Relaxed crystal structures

Cr2O5 (P1), relaxed in r2SCAN+U:
{"group": "P1", "cell": {"a": 5.287, "b": 5.361, "c": 8.848, "alpha": 90.64, "beta": 90.87, "gamma": 112.64}, "sites": [["Cr", "1a", 0, 0, 0], ["Cr", "1a", 0.0587, 0.6762, 0.7083], ["Cr", "1a", 0.5563, 0.1709, 0.2059], ["Cr", "1a", 0.8965, 0.1313, 0.5008], ["O", "1a", 0.1571, 0.2987, 0.4095], ["O", "1a", 0.1691, 0.252, 0.9045], ["O", "1a", 0.1969, 0.9806, 0.1472], ["O", "1a", 0.3777, 0.7696, 0.7125], ["O", "1a", 0.6158, 0.0333, 0.3855], ["O", "1a", 0.6599, 0.4863, 0.2062], ["O", "1a", 0.717, 0.035, 0.0626], ["O", "1a", 0.8602, 0.3289, 0.6412], ["O", "1a", 0.9142, 0.7186, 0.8898], ["O", "1a", 0.9339, 0.861, 0.5746]]}

BaCr2O4 (Fd-3m), relaxed in r2SCAN+U:
{"group": "Fd-3m", "origin": 2, "cell": {"a": 9.065}, "sites": [["Ba", "8a", 0.125, 0.125, 0.125], ["Cr", "16d", 0.5, 0.5, 0.5], ["O", "32e", 0.2765, 0.2765, 0.2765]]}
